Relaxed surfaces of Cd3BeS4 (Pmn21)

Miller indices refer to the conventional cell with roughly a = 7.9 Å, b = 6.8 Å, c = 6.4 Å. A slab's termination, or an adsorbate's site, needn't be the most stable one. Unless it was free, the lattice is the bulk crystal's, which may come from another functional.

A (110) slab (4 Be, 12 Cd and 16 S atoms), relaxed in r2SCAN+rVV10:
32
Lattice="6.4763 0 0 0 10.4274 0 0 0 23.9639" pbc="T T F"
S 1.214 2.252 7.049
S 3.911 0.107 7.583
Be 3.05 1.921 7.768
Cd 6.283 0.517 8.034
S 0.67 6.126 8.174
S 4.043 3.483 8.715
Cd 0.151 3.752 8.775
Cd 2.96 5.726 8.874
Cd 3.305 9.708 9.884
S 0.772 9.878 10.098
Cd 0.071 7.431 10.208
S 4.017 7.316 10.473
S 0.773 2.755 11.128
Cd 3.316 2.957 11.142
Be 0.082 0.773 11.584
S 4.437 0.769 11.617
S 1.199 6.684 12.347
Be 3.32 6.68 12.379
Cd 0.078 4.496 12.822
S 4.011 4.699 12.836
S 0.778 0.138 13.491
Cd 3.309 0.022 13.756
S 4.01 8.003 13.866
Cd 0.067 8.173 14.08
Cd 6.198 1.728 15.09
Cd 3.389 3.702 15.189
S 0.805 3.971 15.249
S 3.908 1.327 15.79
Cd 3.045 6.936 15.93
Be 6.288 5.532 16.196
S 0.673 7.346 16.381
S 4.452 5.201 16.915

A (100) slab (4 Be, 12 Cd and 16 S atoms), relaxed in r2SCAN+rVV10 with the first 16 atoms held:
32
Lattice="6.4763 0 0 0 6.8343 0 0 0 28.3785" pbc="T T F"
S 0.713 2.178 11.128
Cd 6.47 4.598 11.322
Cd 3.232 2.237 11.367
S 3.951 4.656 11.561
S 3.971 0.81 13.313
Cd 0.022 1.045 13.313
S 1.142 5.615 13.313
Be 3.257 5.65 13.313
S 3.951 4.656 15.065
Cd 3.232 2.237 15.259
Cd 6.47 4.598 15.305
S 0.713 2.178 15.499
Be 0.019 1.184 17.251
S 4.38 1.219 17.251
Cd 3.26 5.789 17.251
S 0.733 6.025 17.251
S 3.872 4.807 7.115
S 0.641 2.067 7.529
Cd 3.003 2.617 7.777
Cd 6.18 4.324 7.784
Be 0.026 1.207 9.327
S 4.365 1.235 9.344
S 0.713 6.015 9.344
Cd 3.254 5.795 9.353
S 0.741 2.166 18.976
Cd 3.27 2.218 19.33
Cd 0.089 4.586 19.278
S 3.991 4.672 19.428
Be 3.048 5.978 20.722
Cd 6.274 0.651 20.768
S 3.901 0.86 21.345
S 1.183 5.536 21.329

A (102) slab (8 Be, 24 Cd and 32 S atoms), relaxed in r2SCAN+rVV10 with the first 24 atoms held:
64
Lattice="6.8343 0 0 0 17.0303 0 0 0 26.0902" pbc="T T F"
S 0.81 14.341 11.035
Cd 4.598 7.949 11.108
Cd 2.237 16.422 11.091
S 5.615 5.67 11.413
S 4.656 15.969 11.682
S 2.178 7.855 11.847
Cd 5.789 1.223 11.875
Be 1.184 9.739 11.872
S 6.025 9.468 12.532
Cd 2.237 3.076 12.606
Cd 4.598 11.549 12.589
S 1.219 0.797 12.91
S 2.178 11.096 13.18
S 4.656 2.982 13.344
Be 5.65 4.866 13.369
Cd 1.045 13.38 13.372
S 0.81 4.595 14.03
Cd 2.237 6.676 14.086
Cd 4.598 15.233 14.103
S 5.615 12.954 14.408
S 4.656 6.223 14.677
S 2.178 15.139 14.842
Cd 5.789 8.507 14.87
Be 1.184 17.023 14.867
S 2.151 13.428 7.038
S 3.975 6.07 7.65
Cd 0.992 15.352 7.77
S 0.539 6.753 7.928
Be 5.463 7.293 8.034
S 5.432 15.234 8.326
Cd 2.309 8.35 8.418
Cd 4.57 0.411 8.678
S 4.698 9.059 8.742
S 2.058 0.555 8.768
Be 1.131 2.252 9.369
Cd 4.555 4.498 9.401
Cd 5.987 11.09 9.358
Cd 2.288 12.822 9.371
S 5.938 2.308 9.506
S 1.439 10.43 9.88
S 2.178 3.757 10.185
Cd 1.007 6.065 10.313
Be 5.668 14.651 10.318
S 4.626 12.819 10.436
Cd 2.135 10.45 15.615
S 6.018 16.793 15.582
Cd 4.788 2.073 15.707
S 1.236 8.078 15.92
S 2.236 1.499 16.025
S 4.559 10.221 16.271
Be 5.514 12.093 16.334
Cd 1.027 3.834 16.484
Cd 4.696 5.631 17.237
S 0.628 11.722 17.186
Cd 2.196 13.849 17.173
Cd 5.926 15.149 17.499
S 5.698 3.31 17.602
Be 1.053 6.868 17.613
S 4.506 13.219 17.793
Cd 1.7 0.221 17.915
S 2.305 5.381 17.982
Cd 6.303 9.532 17.987
S 6.236 7.213 18.709
S 1.076 15.293 19.029

A (120) slab (8 Be, 24 Cd and 32 S atoms), relaxed in r2SCAN+rVV10:
64
Lattice="6.4763 0 0 0 17.1696 0 0 0 26.3145" pbc="T T F"
S 4.425 14.886 7.067
S 0.685 16.934 7.359
Be 6.294 15.16 7.715
Cd 3.092 16.794 7.785
S 3.935 4.211 7.97
S 3.904 11.071 8.244
S 0.707 7.123 8.341
Cd 6.233 4.864 8.463
Cd 3.01 6.372 8.71
Cd 3.352 13.435 8.811
S 0.77 13.677 8.796
Cd 6.198 11.387 8.999
Cd 0.046 0.923 9.487
S 3.991 1.132 9.569
S 1.172 3.172 9.67
Be 3.311 3.156 9.662
Be 0.064 7.712 10.234
S 4.403 7.711 10.332
Cd 3.273 9.988 10.387
S 0.748 9.713 10.557
Cd 0.048 14.529 11.119
S 3.999 14.28 11.186
S 4.029 3.969 11.522
Cd 3.316 16.727 11.47
S 0.782 16.883 11.635
Cd 0.091 3.984 11.821
S 0.78 6.475 11.868
Cd 3.315 6.328 12.157
S 4.008 11.083 12.585
Cd 0.052 10.828 12.736
S 1.207 13.065 12.794
Be 3.326 13.089 12.822
Be 0.088 0.469 13.492
S 4.445 0.492 13.52
Cd 3.29 2.729 13.578
S 0.77 2.474 13.729
Cd 0.077 7.229 14.157
S 4.018 7.082 14.446
Cd 3.329 9.573 14.493
S 4.02 13.844 14.68
S 0.791 9.589 14.792
Cd 0.078 14 14.844
S 0.76 16.447 15.128
Cd 3.287 16.198 15.196
S 3.986 3.845 15.758
Cd 0.035 3.569 15.928
S 1.165 5.847 15.982
Be 3.302 5.846 16.08
S 4.41 10.385 16.644
Be 0.072 10.401 16.653
S 0.753 12.425 16.746
Cd 3.284 12.634 16.828
Cd 2.96 2.17 17.316
Cd 0.114 0.122 17.504
S 4.008 17.05 17.519
Cd 6.248 7.185 17.604
Cd 2.995 8.694 17.852
S 3.945 6.434 17.973
S 0.666 2.486 18.07
S 0.696 9.346 18.344
Cd 6.33 13.933 18.53
Be 3.056 15.567 18.6
S 3.923 13.793 18.955
S 1.187 15.841 19.248

A (010) slab (4 Be, 12 Cd and 16 S atoms), relaxed in r2SCAN+rVV10:
32
Lattice="6.4763 0 0 0 7.8754 0 0 0 26.4296" pbc="T T F"
S 3.857 3.938 7.067
S 4.4 0 7.443
Cd 6.143 3.938 7.875
Be 6.237 0 8.126
Cd 3.324 1.974 8.505
Cd 3.324 5.902 8.505
S 0.748 1.752 8.581
S 0.748 6.124 8.581
Cd 0.036 1.953 11.046
S 3.995 2.187 10.992
S 3.995 5.688 10.992
Cd 0.036 5.922 11.046
S 1.208 3.938 12.025
Be 3.327 3.938 11.996
Cd 3.336 0 12.123
S 0.808 0 12.434
S 4.046 3.938 13.996
Cd 0.098 3.938 14.307
Be 0.089 0 14.433
S 4.446 0 14.405
S 0.757 1.751 15.437
Cd 3.274 1.985 15.383
Cd 3.274 5.891 15.383
S 0.757 6.125 15.437
S 3.986 2.186 17.849
S 3.986 5.689 17.849
Cd 0.086 1.964 17.925
Cd 0.086 5.911 17.925
Be 2.998 3.938 18.304
Cd 2.905 0 18.554
S 1.162 3.938 18.987
S 0.619 0 19.362

A (012) slab (8 Be, 24 Cd and 32 S atoms), relaxed in r2SCAN+rVV10 with the first 24 atoms held:
64
Lattice="7.8754 0 0 0 15.1253 0 0 0 25.4811" pbc="T T F"
Cd 1.991 11.715 10.753
Cd 5.884 11.715 10.753
S 3.938 13.321 10.81
S 1.752 4.513 11.377
S 6.123 4.513 11.377
S 0 13.126 11.355
Cd 1.946 2.019 11.764
Cd 5.929 2.019 11.764
Be 3.938 8.641 12.237
Cd 0 8.516 12.3
S 2.185 9.836 12.438
S 5.69 9.836 12.438
S 0 1.045 13.043
S 3.938 1.591 13.237
Cd 3.938 14.191 13.195
Be 0 14.064 13.251
Cd 1.991 5.539 13.679
Cd 5.884 5.539 13.679
S 3.938 7.145 13.736
S 0 6.95 14.281
S 1.752 13.462 14.304
S 6.123 13.462 14.304
Cd 1.946 10.968 14.69
Cd 5.929 10.968 14.69
Cd 2.263 13.342 7.104
S 7.746 13.325 7.117
S 4.397 14.186 7.304
S 3.919 4.432 7.747
Be 7.684 11.5 7.972
Cd 2.038 2.961 8.325
Cd 5.838 3.009 8.279
S 0.014 4.361 8.282
S 1.676 10.768 8.37
S 5.863 10.775 8.366
Be 4.041 14.784 9.187
Cd 1.912 8.544 9.288
Cd 6.042 8.569 9.273
Cd 7.83 14.63 9.285
S 2.178 0.816 9.526
S 5.743 0.906 9.564
S 0.014 7.185 10.128
Be 7.874 5.015 10.243
Cd 3.939 5.145 10.155
S 3.961 7.682 10.341
Be 3.938 2.257 15.23
S 2.143 3.529 15.281
S 5.735 3.528 15.28
Cd 0.003 1.955 15.36
S 0.001 9.994 15.947
S 3.937 10.532 16.124
Cd 3.937 8.034 16.208
Be 0 7.936 16.251
Cd 2.002 14.548 16.724
Cd 5.874 14.548 16.724
S 3.938 1.005 16.785
Cd 1.911 5.238 16.875
Cd 5.961 5.238 16.873
S 0 0.757 17.447
S 1.735 7.483 17.47
S 6.139 7.482 17.469
Be 3.937 11.85 17.695
Cd 0 11.772 17.805
S 2.224 12.623 18.399
S 5.652 12.622 18.398

A (112) slab (8 Be, 24 Cd and 32 S atoms), relaxed in r2SCAN+rVV10 with the first 25 atoms held:
64
Lattice="10.4274 0 0 -1.4686 12.1867 0 0 0 24.9283" pbc="T T F"
S 1.729 4.331 10.602
Be 2.281 9.047 10.647
Cd -0.004 2.508 10.896
S 8.16 10.293 11.191
Cd 8.997 7.926 11.32
S 4.256 9.079 11.446
Cd 6.769 1.53 11.544
S 8.252 3.573 11.584
S 4.375 2.385 11.822
Cd 5.164 6.774 12.077
S 0.975 8.151 12.051
Cd 2.936 0.347 12.252
Cd 1.509 5.765 12.676
S 0.531 0.907 12.773
S 7.557 6.652 12.968
Be 8.183 11.439 12.969
S 6.208 12.145 13.345
Be 8.229 4.675 13.39
Cd 4.475 10.323 13.639
S 3.68 5.92 13.934
Cd 4.517 3.553 14.063
S -0.223 4.706 14.189
Cd 0.821 9.344 14.287
S 2.304 11.387 14.327
S 8.855 10.199 14.565
S -0.816 9.483 7.091
S 8.764 3.304 7.558
S 6.247 8.821 7.778
Cd 0.901 2.839 7.924
Be 8.228 8.394 7.878
S 3.409 2.816 8.165
Be 8.517 1.515 8.437
Cd 4.602 7.274 8.691
S 2.31 8.151 8.735
Cd 4.326 0.665 8.928
S 10.315 0.815 9.008
S 8.805 6.759 9.09
S 6.861 0.499 9.177
Cd 0.816 6.328 9.216
Cd -0.617 10.621 9.182
Cd 7.52 4.605 9.357
Cd 6.018 10.23 9.849
S 5.119 5.203 10.003
Be 3.68 3.655 10.098
S 1.687 11.07 10.226
S 6.941 3.678 14.81
Cd 0.331 2.31 14.857
Cd 7.397 8.207 15.074
Cd 7.451 1.133 15.625
S 2.884 2.235 15.562
S 4.95 8.77 15.609
Be 3.667 7.098 15.715
Cd -0.179 6.394 16.036
S 1.782 7.886 16.163
Be 3.735 0.409 16.273
Cd 6.609 5.391 16.568
Cd -0.969 11.616 16.573
S 9.601 1.488 16.862
Cd 3.434 3.971 17.048
Cd 3.259 10.2 16.956
S 5.607 0.461 17.096
S 8.245 7.093 17.205
S 4.367 6.061 17.505
S 1.185 11.515 17.678
